Relaxed structures: Sc2CuGa3

In Sc2CuGa3, every Ga atom was replaced by Al, Ge or In. Each began in the structure of Sc2CuGa3, and the atoms and the lattice relaxed within its symmetry.

Sc2CuGa3 (P3m1), relaxed in PBEsol (our DFT code):
{"group": "P3m1", "cell": {"a": 4.198, "c": 6.591}, "sites": [["Cu", "1b", "1/3", "2/3", 0.1911], ["Ga", "1b", "1/3", "2/3", 0.789], ["Ga", "1c", "2/3", "1/3", 0.2565], ["Ga", "1c", "2/3", "1/3", 0.6855], ["Sc", "1a", 0, 0, 0.0017], ["Sc", "1a", 0, 0, 0.4732]]}

Sc2CuGa3 (P3m1), relaxed in AM05 (VASP):
{"group": "P3m1", "cell": {"a": 4.207, "c": 6.577}, "sites": [["Cu", "1b", "1/3", "2/3", 0.1928], ["Ga", "1b", "1/3", "2/3", 0.7878], ["Ga", "1c", "2/3", "1/3", 0.2554], ["Ga", "1c", "2/3", "1/3", 0.6866], ["Sc", "1a", 0, 0, 0.001], ["Sc", "1a", 0, 0, 0.4733]]}

Sc2CuGa3 (P3m1), relaxed in N12 (VASP):
{"group": "P3m1", "cell": {"a": 4.209, "c": 6.526}, "sites": [["Cu", "1b", "1/3", "2/3", 0.1968], ["Ga", "1b", "1/3", "2/3", 0.785], ["Ga", "1c", "2/3", "1/3", 0.2534], ["Ga", "1c", "2/3", "1/3", 0.6893], ["Sc", "1a", 0, 0, 0.4749], ["Sc", "1a", 0, 0, 0.9977]]}

Sc2CuGa3 (P3m1), relaxed in r2SCAN+D3(BJ)-ATM (our DFT code):
{"group": "P3m1", "cell": {"a": 4.201, "c": 6.657}, "sites": [["Cu", "1b", "1/3", "2/3", 0.1885], ["Ga", "1b", "1/3", "2/3", 0.7898], ["Ga", "1c", "2/3", "1/3", 0.2596], ["Ga", "1c", "2/3", "1/3", 0.6835], ["Sc", "1a", 0, 0, 0.0031], ["Sc", "1a", 0, 0, 0.4726]]}

Sc2CuGa3 (P3m1), relaxed in HSE06 (our DFT code):
{"group": "P3m1", "cell": {"a": 4.246, "c": 6.687}, "sites": [["Cu", "1b", "1/3", "2/3", 0.1911], ["Ga", "1b", "1/3", "2/3", 0.7894], ["Ga", "1c", "2/3", "1/3", 0.2587], ["Ga", "1c", "2/3", "1/3", 0.6832], ["Sc", "1a", 0, 0, 0.0023], ["Sc", "1a", 0, 0, 0.4723]]}

Sc2CuGa3 (P3m1), relaxed in LDA (CP2K):
{"group": "P3m1", "cell": {"a": 4.151, "c": 6.536}, "sites": [["Cu", "1b", "1/3", "2/3", 0.1895], ["Ga", "1b", "1/3", "2/3", 0.7896], ["Ga", "1c", "2/3", "1/3", 0.2585], ["Ga", "1c", "2/3", "1/3", 0.684], ["Sc", "1a", 0, 0, 0.002], ["Sc", "1a", 0, 0, 0.4734]]}

Sc2CuAl3 (P3m1), relaxed in PBEsol (our DFT code):
{"group": "P3m1", "cell": {"a": 4.369, "c": 6.271}, "sites": [["Al", "1b", "1/3", "2/3", 0.7609], ["Al", "1c", "2/3", "1/3", 0.2408], ["Al", "1c", "2/3", "1/3", 0.7145], ["Cu", "1b", "1/3", "2/3", 0.2107], ["Sc", "1a", 0, 0, 0.4765], ["Sc", "1a", 0, 0, 0.9937]]}

Sc2CuAl3 (P3m1), relaxed in N12 (VASP):
{"group": "P3m1", "cell": {"a": 4.366, "c": 6.35}, "sites": [["Al", "1b", "1/3", "2/3", 0.7575], ["Al", "1c", "2/3", "1/3", 0.2424], ["Al", "1c", "2/3", "1/3", 0.714], ["Cu", "1b", "1/3", "2/3", 0.2135], ["Sc", "1a", 0, 0, 0.4751], ["Sc", "1a", 0, 0, 0.9944]]}

Sc2CuAl3 (P3m1), relaxed in r2SCAN+D3(BJ)-ATM (our DFT code):
{"group": "P3m1", "cell": {"a": 4.367, "c": 6.307}, "sites": [["Al", "1b", "1/3", "2/3", 0.758], ["Al", "1c", "2/3", "1/3", 0.2406], ["Al", "1c", "2/3", "1/3", 0.7167], ["Cu", "1b", "1/3", "2/3", 0.212], ["Sc", "1a", 0, 0, 0.4761], ["Sc", "1a", 0, 0, 0.9937]]}

Sc2CuAl3 (P3m1), relaxed in HSE06 (our DFT code):
{"group": "P3m1", "cell": {"a": 4.351, "c": 6.592}, "sites": [["Al", "1b", "1/3", "2/3", 0.7808], ["Al", "1c", "2/3", "1/3", 0.2517], ["Al", "1c", "2/3", "1/3", 0.697], ["Cu", "1b", "1/3", "2/3", 0.1924], ["Sc", "1a", 0, 0, 0.476], ["Sc", "1a", 0, 0, 0.9992]]}

Sc2CuAl3 (P3m1), relaxed in LDA (CP2K):
{"group": "P3m1", "cell": {"a": 4.289, "c": 6.314}, "sites": [["Al", "1b", "1/3", "2/3", 0.7729], ["Al", "1c", "2/3", "1/3", 0.2473], ["Al", "1c", "2/3", "1/3", 0.7043], ["Cu", "1b", "1/3", "2/3", 0.1994], ["Sc", "1a", 0, 0, 0.4769], ["Sc", "1a", 0, 0, 0.9963]]}

Sc2CuGe3 (P-6m2), unstable to distortion according to a learned potential, relaxed in PBEsol (our DFT code):
{"group": "P-6m2", "cell": {"a": 4.268, "c": 6.388}, "sites": [["Cu", "1a", 0, 0, 0], ["Ge", "1b", 0, 0, 0.5], ["Ge", "1c", "1/3", "2/3", 0], ["Ge", "1d", "1/3", "2/3", 0.5], ["Sc", "2i", "2/3", "1/3", 0.2478]]}

Sc2CuGe3 (P-6m2), unstable to distortion according to a learned potential, relaxed in N12 (VASP):
{"group": "P-6m2", "cell": {"a": 4.27, "c": 6.261}, "sites": [["Cu", "1a", 0, 0, 0], ["Ge", "1b", 0, 0, 0.5], ["Ge", "1c", "1/3", "2/3", 0], ["Ge", "1d", "1/3", "2/3", 0.5], ["Sc", "2i", "2/3", "1/3", 0.2486]]}

Sc2CuGe3 (P-6m2), unstable to distortion according to a learned potential, relaxed in r2SCAN+D3(BJ)-ATM (our DFT code):
{"group": "P-6m2", "cell": {"a": 4.245, "c": 6.538}, "sites": [["Cu", "1a", 0, 0, 0], ["Ge", "1b", 0, 0, 0.5], ["Ge", "1c", "1/3", "2/3", 0], ["Ge", "1d", "1/3", "2/3", 0.5], ["Sc", "2i", "2/3", "1/3", 0.248]]}

Sc2CuGe3 (P-6m2), unstable to distortion according to a learned potential, relaxed in HSE06 (our DFT code):
{"group": "P-6m2", "cell": {"a": 4.312, "c": 6.446}, "sites": [["Cu", "1a", 0, 0, 0], ["Ge", "1b", 0, 0, 0.5], ["Ge", "1c", "1/3", "2/3", 0], ["Ge", "1d", "1/3", "2/3", 0.5], ["Sc", "2i", "2/3", "1/3", 0.2491]]}

Sc2CuGe3 (P-6m2), unstable to distortion according to a learned potential, relaxed in LDA (CP2K):
{"group": "P-6m2", "cell": {"a": 4.2, "c": 6.37}, "sites": [["Cu", "1a", 0, 0, 0], ["Ge", "1b", 0, 0, 0.5], ["Ge", "1c", "1/3", "2/3", 0], ["Ge", "1d", "1/3", "2/3", 0.5], ["Sc", "2i", "2/3", "1/3", 0.2475]]}

Sc2CuIn3 (P3m1), relaxed in PBEsol (our DFT code):
{"group": "P3m1", "cell": {"a": 4.532, "c": 6.985}, "sites": [["Cu", "1b", "1/3", "2/3", 0.189], ["In", "1b", "1/3", "2/3", 0.8044], ["In", "1c", "2/3", "1/3", 0.2477], ["In", "1c", "2/3", "1/3", 0.6758], ["Sc", "1a", 0, 0, 0.0122], ["Sc", "1a", 0, 0, 0.4679]]}

Sc2CuIn3 (P3m1), relaxed in AM05 (VASP):
{"group": "P3m1", "cell": {"a": 4.545, "c": 6.956}, "sites": [["Cu", "1b", "1/3", "2/3", 0.1917], ["In", "1b", "1/3", "2/3", 0.8035], ["In", "1c", "2/3", "1/3", 0.2461], ["In", "1c", "2/3", "1/3", 0.677], ["Sc", "1a", 0, 0, 0.0106], ["Sc", "1a", 0, 0, 0.4681]]}

Sc2CuIn3 (P3m1), relaxed in N12 (VASP):
{"group": "P3m1", "cell": {"a": 4.575, "c": 6.84}, "sites": [["Cu", "1b", "1/3", "2/3", 0.2015], ["In", "1b", "1/3", "2/3", 0.8016], ["In", "1c", "2/3", "1/3", 0.2403], ["In", "1c", "2/3", "1/3", 0.6795], ["Sc", "1a", 0, 0, 0.0054], ["Sc", "1a", 0, 0, 0.4687]]}

Sc2CuIn3 (P3m1), relaxed in r2SCAN+D3(BJ)-ATM (our DFT code):
{"group": "P3m1", "cell": {"a": 4.541, "c": 7.076}, "sites": [["Cu", "1b", "1/3", "2/3", 0.1847], ["In", "1b", "1/3", "2/3", 0.8049], ["In", "1c", "2/3", "1/3", 0.2512], ["In", "1c", "2/3", "1/3", 0.6744], ["Sc", "1a", 0, 0, 0.0141], ["Sc", "1a", 0, 0, 0.4678]]}

Sc2CuIn3 (P3m1), relaxed in HSE06 (our DFT code):
{"group": "P3m1", "cell": {"a": 4.582, "c": 7.087}, "sites": [["Cu", "1b", "1/3", "2/3", 0.1881], ["In", "1b", "1/3", "2/3", 0.8036], ["In", "1c", "2/3", "1/3", 0.2503], ["In", "1c", "2/3", "1/3", 0.6752], ["Sc", "1a", 0, 0, 0.0122], ["Sc", "1a", 0, 0, 0.4676]]}

Sc2CuIn3 (P3m1), relaxed in LDA (CP2K):
{"group": "P3m1", "cell": {"a": 4.481, "c": 6.94}, "sites": [["Cu", "1b", "1/3", "2/3", 0.1877], ["In", "1b", "1/3", "2/3", 0.8052], ["In", "1c", "2/3", "1/3", 0.2491], ["In", "1c", "2/3", "1/3", 0.6742], ["Sc", "1a", 0, 0, 0.013], ["Sc", "1a", 0, 0, 0.4679]]}

Sc2CuAl3 (P3m1), held on the lattice of Sc2CuGa3, relaxed in r2SCAN (our DFT code):
{"group": "P3m1", "cell": {"a": 4.216, "c": 6.696}, "sites": [["Al", "1b", "1/3", "2/3", 0.7839], ["Al", "1c", "2/3", "1/3", 0.2523], ["Al", "1c", "2/3", "1/3", 0.695], ["Cu", "1b", "1/3", "2/3", 0.1897], ["Sc", "1a", 0, 0, 0.0013], ["Sc", "1a", 0, 0, 0.4748]]}

Sc2CuAl3 (P3m1), held on the lattice of Sc2CuGa3, relaxed in PBEsol (our DFT code):
{"group": "P3m1", "cell": {"a": 4.198, "c": 6.591}, "sites": [["Al", "1b", "1/3", "2/3", 0.7835], ["Al", "1c", "2/3", "1/3", 0.25], ["Al", "1c", "2/3", "1/3", 0.696], ["Cu", "1b", "1/3", "2/3", 0.1921], ["Sc", "1a", 0, 0, 0.0002], ["Sc", "1a", 0, 0, 0.4751]]}

Sc2CuAl3 (P3m1), held on the lattice of Sc2CuGa3, relaxed in N12 (VASP):
{"group": "P3m1", "cell": {"a": 4.209, "c": 6.526}, "sites": [["Al", "1b", "1/3", "2/3", 0.7767], ["Al", "1c", "2/3", "1/3", 0.249], ["Al", "1c", "2/3", "1/3", 0.7], ["Cu", "1b", "1/3", "2/3", 0.1973], ["Sc", "1a", 0, 0, 0.4753], ["Sc", "1a", 0, 0, 0.9987]]}

Sc2CuAl3 (P3m1), held on the lattice of Sc2CuGa3, relaxed in r2SCAN+D3(BJ)-ATM (our DFT code):
{"group": "P3m1", "cell": {"a": 4.201, "c": 6.657}, "sites": [["Al", "1b", "1/3", "2/3", 0.7835], ["Al", "1c", "2/3", "1/3", 0.2521], ["Al", "1c", "2/3", "1/3", 0.6952], ["Cu", "1b", "1/3", "2/3", 0.1903], ["Sc", "1a", 0, 0, 0.0009], ["Sc", "1a", 0, 0, 0.475]]}

Sc2CuAl3 (P3m1), held on the lattice of Sc2CuGa3, relaxed in HSE06 (our DFT code):
{"group": "P3m1", "cell": {"a": 4.246, "c": 6.688}, "sites": [["Al", "1b", "1/3", "2/3", 0.7825], ["Al", "1c", "2/3", "1/3", 0.2529], ["Al", "1c", "2/3", "1/3", 0.6947], ["Cu", "1b", "1/3", "2/3", 0.1918], ["Sc", "1a", 0, 0, 0.0003], ["Sc", "1a", 0, 0, 0.4748]]}

Sc2CuAl3 (P3m1), held on the lattice of Sc2CuGa3, relaxed in LDA (CP2K):
{"group": "P3m1", "cell": {"a": 4.151, "c": 6.537}, "sites": [["Al", "1b", "1/3", "2/3", 0.7835], ["Al", "1c", "2/3", "1/3", 0.2528], ["Al", "1c", "2/3", "1/3", 0.6945], ["Cu", "1b", "1/3", "2/3", 0.19], ["Sc", "1a", 0, 0, 0.0004], ["Sc", "1a", 0, 0, 0.4758]]}
